Relaxed structures: In0.125Al0.5625Ga0.3125As/In0.875Al0.125P on In0.875Al0.125P(001)

Each layer is strained to the substrate's lattice, and an alloy is one quasirandom cell.

Bulk In0.125Al0.5625Ga0.3125As, strained in its (001) plane (9 Al, 16 As, 5 Ga and 2 In atoms), relaxed in r2SCAN+rVV10:
32
Lattice="8.2477 0 0 0 8.2477 0 0 0 11.1905" pbc="T T T"
Al 0.014 4.142 0.676
Al 4.11 4.141 0.676
In 0.019 8.232 0.675
Al 4.108 8.23 0.676
As 6.186 4.222 2.014
As 2.063 4.123 2.099
As 6.091 8.153 2.096
As 2.161 0.001 2.182
Al 2.078 2.075 3.522
In 6.17 2.081 3.521
Al 2.078 6.172 3.518
Ga 6.17 6.172 3.523
As 0.001 6.187 4.896
As 4.122 6.171 4.923
As 0.092 2.061 4.969
As 4.027 2.07 5
Ga 0.014 4.136 6.313
Al 4.111 4.134 6.317
Ga 0.013 8.235 6.319
Ga 4.11 8.232 6.325
As 2.076 4.136 7.695
As 6.175 4.125 7.669
As 2.06 8.238 7.726
As 6.186 8.247 7.698
Al 2.076 2.08 9.072
Ga 6.173 2.078 9.066
Al 2.074 6.17 9.067
Al 6.17 6.17 9.067
As 0.001 2.157 10.412
As 0.008 6.088 10.38
As 4.124 2.063 10.493
As 4.11 6.185 10.463

A superlattice of the two layers (17 Al, 24 As, 6 Ga, 25 In and 24 P atoms), relaxed in r2SCAN:
96
Lattice="8.2477 0 0 0 8.2477 0 0 0 34.2704" pbc="T T T"
Al 0.026 4.142 0.696
Al 4.1 4.141 0.723
In 0.029 8.237 0.662
Al 4.097 8.233 0.709
As 6.193 4.224 2.026
As 2.057 4.126 2.132
As 6.101 8.157 2.095
As 2.149 0.003 2.201
Al 2.075 2.076 3.538
In 6.174 2.083 3.524
Al 2.076 6.176 3.534
Ga 6.176 6.177 3.526
As 0 6.188 4.905
As 4.126 6.176 4.927
As 0.091 2.062 4.979
As 4.031 2.072 5.005
Ga 0.013 4.137 6.319
Al 4.113 4.137 6.321
Ga 0.012 8.237 6.322
Ga 4.112 8.235 6.327
As 2.075 4.137 7.697
As 6.177 4.126 7.673
As 2.06 8.239 7.721
As 6.188 8.246 7.695
Al 2.074 2.076 9.065
Ga 6.177 2.072 9.061
Al 2.072 6.175 9.061
Al 6.175 6.174 9.062
As 0.003 2.144 10.411
As 0.01 6.101 10.38
As 4.112 6.19 10.443
As 4.124 2.057 10.474
Al 0.015 4.141 11.84
Al 4.11 4.14 11.827
Al 4.11 8.229 11.848
In 0.022 8.231 11.892
As 2.07 4.122 13.242
As 6.18 4.215 13.159
As 6.068 8.152 13.295
As 2.191 0 13.378
Al 2.107 2.099 14.687
In 6.142 2.102 14.696
Al 2.101 6.146 14.681
Ga 6.14 6.141 14.687
As 0.001 6.178 15.981
As 0.103 2.063 16.067
As 4.114 6.055 16.123
As 4.017 2.184 16.209
In 0.015 4.142 17.618
In 0.017 8.223 17.608
In 4.104 8.224 17.615
Al 4.103 4.137 17.672
P 2.151 4.135 19.043
P 6.094 4.122 18.989
P 6.188 0 19.059
P 2.058 8.24 19.114
In 6.172 2.077 20.522
In 6.171 6.169 20.513
In 2.075 2.078 20.567
In 2.074 6.171 20.561
P 8.224 2.069 22.027
P 4.137 6.186 22.021
P 8.232 6.176 21.998
P 4.148 2.062 22.05
In 4.152 4.141 23.508
In 8.219 4.14 23.503
In 4.15 8.23 23.512
In 8.218 8.229 23.508
P 2.06 4.124 24.933
P 2.068 0 24.956
P 6.187 4.228 25.034
P 6.175 8.143 25.056
In 2.082 2.075 26.416
In 6.17 2.074 26.411
In 2.079 6.172 26.418
Al 6.172 6.171 26.417
P 4.23 6.093 27.832
P 8.144 6.189 27.76
P 8.246 2.056 27.85
P 4.13 2.153 27.922
Al 4.148 4.141 29.231
In 8.224 4.144 29.272
In 4.149 8.227 29.272
In 8.223 8.225 29.288
P 2.186 4.138 30.583
P 6.06 4.126 30.646
P 2.067 8.242 30.726
P 6.18 0 30.79
In 2.107 2.112 32.145
In 2.104 6.143 32.14
In 6.142 2.109 32.198
In 6.139 6.141 32.199
P 0.015 2.19 33.61
P 0.025 6.061 33.584
P 4.11 2.071 33.75
P 4.092 6.18 33.726
